Relaxed structures: Cmcm SrSn(001) on F-43m CdS(110)

5 cells of SrSn(001) on 6 of CdS(110), with [010] along [001]; the film is strained by −1.9% and −2.9% in the plane and +1.8% along its normal. The learned potential PET-MAD placed the film on the substrate, for up to three pairs of terminations. DFT then relaxed up to 6 Å on each side of the interface, with the rest of the substrate held and the rest of the film rigid, and the same atoms of each slab alone.

The interface (66 Cd, 66 S, 30 Sn and 30 Sr atoms), relaxed in r2SCAN+rVV10:
192
Lattice="0 11.7241 0 -12.4352 -5.862 0 0 0 48" pbc="T T F"
S -10.355 -4.272 6.619
S -10.355 1.59 6.619
S -6.21 1.59 6.619
S -2.065 1.59 6.619
S -6.21 7.452 6.619
S -2.065 7.452 6.619
Cd -12.429 -5.42 7.267
Cd -12.429 0.443 7.267
Cd -8.283 0.443 7.267
Cd -4.138 0.443 7.267
Cd -8.283 6.305 7.267
Cd -4.138 6.305 7.267
Cd -10.358 -2.898 8.716
Cd -6.213 -2.897 8.716
Cd -10.358 2.964 8.716
Cd -6.213 2.964 8.716
Cd -2.067 2.964 8.716
Cd -2.067 8.827 8.716
S -12.43 -1.444 8.885
S -8.285 -1.444 8.885
S -4.14 -1.444 8.885
S -12.43 4.418 8.885
S -8.285 4.418 8.885
S -4.14 4.418 8.885
S -10.359 -4.351 10.856
S -10.359 1.511 10.856
S -6.214 1.511 10.856
S -2.069 1.511 10.856
S -6.214 7.373 10.856
S -2.069 7.373 10.856
Cd -12.432 -5.814 10.95
Cd -12.432 0.048 10.95
Cd -8.287 0.048 10.95
Cd -4.142 0.048 10.95
Cd -8.287 5.91 10.95
Cd -4.142 5.91 10.95
Cd -10.363 -2.931 12.96
Cd -6.218 -2.931 12.96
S -8.29 -1.466 12.96
S -4.145 -1.466 12.96
Cd -10.363 2.931 12.96
Cd -6.218 2.931 12.96
Cd -2.072 2.931 12.96
S -8.29 4.396 12.96
S -4.145 4.396 12.96
S 0 4.396 12.96
Cd -2.072 8.793 12.96
S 0 10.258 12.96
S -10.363 -4.396 15.033
Cd -8.29 0 15.033
Cd -4.145 0 15.033
Cd 0 0 15.033
S -10.363 1.466 15.033
S -6.218 1.465 15.033
S -2.072 1.465 15.033
Cd -8.29 5.862 15.033
Cd -4.145 5.862 15.033
Cd 0 5.862 15.033
S -6.218 7.327 15.033
S -2.072 7.327 15.033
Cd -10.363 -2.931 17.105
Cd -6.218 -2.931 17.105
S -8.29 -1.466 17.105
S -4.145 -1.466 17.105
Cd -10.363 2.931 17.105
Cd -6.218 2.931 17.105
Cd -2.072 2.931 17.105
S -8.29 4.396 17.105
S -4.145 4.396 17.105
S 0 4.396 17.105
Cd -2.072 8.793 17.105
S 0 10.258 17.105
S -10.363 -4.396 19.178
Cd -8.29 0 19.178
Cd -4.145 0 19.178
Cd 0 0 19.178
S -10.363 1.466 19.178
S -6.218 1.465 19.178
S -2.072 1.465 19.178
Cd -8.29 5.862 19.178
Cd -4.145 5.862 19.178
Cd 0 5.862 19.178
S -6.218 7.327 19.178
S -2.072 7.327 19.178
Cd -10.363 -2.931 21.251
Cd -6.218 -2.931 21.251
S -8.29 -1.466 21.251
S -4.145 -1.466 21.251
Cd -10.363 2.931 21.251
Cd -6.218 2.931 21.251
Cd -2.072 2.931 21.251
S -8.29 4.396 21.251
S -4.145 4.396 21.251
S 0 4.396 21.251
Cd -2.072 8.793 21.251
S 0 10.258 21.251
Cd -4.145 0.14 23.207
S -6.185 7.191 23.214
S -2.108 7.19 23.215
S -10.328 -4.44 23.269
Cd -8.28 0.066 23.264
Cd -0.013 0.065 23.265
S -10.401 1.423 23.271
S -6.232 1.542 23.364
S -2.059 1.543 23.365
Cd -8.286 5.778 23.386
Cd -0.007 5.778 23.386
Cd -4.147 5.676 23.48
Cd -6.17 8.795 25.13
Cd -2.127 8.795 25.129
S -8.268 -1.52 25.237
S -4.148 -1.412 25.208
S -0.029 10.205 25.239
Cd -10.335 -2.991 25.331
Cd -10.396 2.875 25.331
S -12.419 -1.531 25.49
S -8.309 4.328 25.485
Cd -6.225 2.854 25.557
Cd -2.067 2.855 25.559
S -4.146 4.335 25.681
S -6.13 7.409 27.195
S -2.163 7.415 27.2
S -10.293 -4.481 27.344
Cd -8.398 -0.302 27.394
S -10.437 1.395 27.354
Cd -12.343 5.551 27.403
Cd -4.154 -0.398 27.458
Cd -8.165 5.861 27.537
Cd -0.127 5.869 27.538
S -6.319 1.373 27.616
S -1.974 1.373 27.617
Cd -4.144 5.884 27.86
Sr -11.98 -3.195 29.233
Sr -4.144 2.638 29.217
Sr -8.736 2.663 29.247
Sr -6.649 -2.968 29.596
Sr -1.626 8.753 29.602
Sn -6.527 5.286 29.856
Sn -1.77 5.281 29.851
Sn -9.248 -0.682 30.038
Sn -11.466 5.182 30.039
Sn -4.137 -0.597 30.207
Sr -11.686 0 32.045
Sr -4.15 5.854 32.034
Sn -9.102 -2.559 32.139
Sn -11.644 3.306 32.142
Sn -6.624 3.373 32.054
Sn -1.684 3.367 32.051
Sr -9.054 5.863 32.059
Sr -6.69 0.057 32.178
Sr -1.606 0.054 32.184
Sn -4.155 9.152 32.195
Sr -11.604 -3.238 34.383
Sn -9.136 -0.76 34.426
Sn -4.142 -0.746 34.441
Sr -9.114 2.627 34.383
Sr -4.141 2.636 34.362
Sn -11.578 5.103 34.428
Sn -6.618 5.1 34.415
Sn -1.656 5.097 34.412
Sr -6.633 8.474 34.443
Sr -1.653 8.473 34.442
Sn -9.121 -2.578 36.739
Sr -11.608 -0.054 36.739
Sr -6.634 -0.054 36.739
Sr -1.66 -0.054 36.739
Sn -11.608 3.284 36.739
Sn -6.634 3.284 36.739
Sn -1.66 3.284 36.739
Sr -9.121 5.808 36.739
Sr -4.147 5.808 36.739
Sn -4.147 9.146 36.739
Sr -11.606 -3.29 39.085
Sn -9.121 -0.802 39.074
Sn -4.147 -0.802 39.074
Sr -9.118 2.572 39.085
Sr -4.144 2.572 39.085
Sn -11.609 5.06 39.074
Sn -6.634 5.06 39.074
Sn -1.66 5.06 39.074
Sr -6.631 8.434 39.085
Sr -1.657 8.434 39.085
Sn -9.121 -2.498 41.408
Sn -11.608 3.364 41.408
Sn -6.634 3.364 41.408
Sn -1.66 3.364 41.408
Sn -4.147 9.226 41.408
Sr -11.606 -0.095 41.459
Sr -6.632 -0.095 41.459
Sr -1.658 -0.095 41.459
Sr -9.119 5.767 41.459
Sr -4.145 5.767 41.459

The strained slab of Cmcm SrSn(001) alone (30 Sn and 30 Sr atoms), relaxed in r2SCAN+rVV10:
60
Lattice="0 11.7241 0 -12.4352 -5.862 0 0 0 25.6" pbc="T T F"
Sr -11.601 -3.273 6.855
Sn -9.117 -0.899 6.949
Sn -4.144 -0.899 6.949
Sr -9.114 2.589 6.855
Sr -4.14 2.59 6.855
Sn -11.605 4.963 6.949
Sn -6.631 4.963 6.949
Sn -1.656 4.963 6.949
Sr -6.627 8.451 6.855
Sr -1.653 8.451 6.855
Sn -9.127 -2.547 9.305
Sr -11.61 -0.066 9.261
Sr -6.636 -0.066 9.261
Sr -1.662 -0.066 9.261
Sn -11.614 3.315 9.305
Sn -6.64 3.315 9.305
Sn -1.666 3.315 9.305
Sr -9.123 5.796 9.261
Sr -4.149 5.796 9.261
Sn -4.153 9.177 9.305
Sr -11.602 -3.269 11.618
Sn -9.111 -0.793 11.639
Sn -4.137 -0.793 11.639
Sr -9.115 2.593 11.618
Sr -4.141 2.593 11.618
Sn -11.598 5.069 11.639
Sn -6.624 5.069 11.639
Sn -1.65 5.069 11.639
Sr -6.628 8.455 11.618
Sr -1.654 8.455 11.618
Sn -9.122 -2.606 13.951
Sr -11.609 -0.082 13.951
Sr -6.635 -0.082 13.951
Sr -1.661 -0.082 13.951
Sn -11.609 3.256 13.951
Sn -6.635 3.256 13.951
Sn -1.661 3.256 13.951
Sr -9.122 5.78 13.951
Sr -4.148 5.78 13.951
Sn -4.148 9.118 13.951
Sr -11.606 -3.318 16.298
Sn -9.122 -0.83 16.287
Sn -4.148 -0.83 16.287
Sr -9.119 2.544 16.298
Sr -4.145 2.544 16.298
Sn -11.609 5.032 16.287
Sn -6.635 5.032 16.287
Sn -1.661 5.032 16.287
Sr -6.632 8.406 16.298
Sr -1.658 8.406 16.298
Sn -9.122 -2.526 18.621
Sn -11.609 3.336 18.621
Sn -6.635 3.336 18.621
Sn -1.661 3.336 18.621
Sn -4.148 9.198 18.621
Sr -11.607 -0.123 18.672
Sr -6.633 -0.123 18.672
Sr -1.658 -0.123 18.672
Sr -9.12 5.739 18.672
Sr -4.146 5.739 18.672
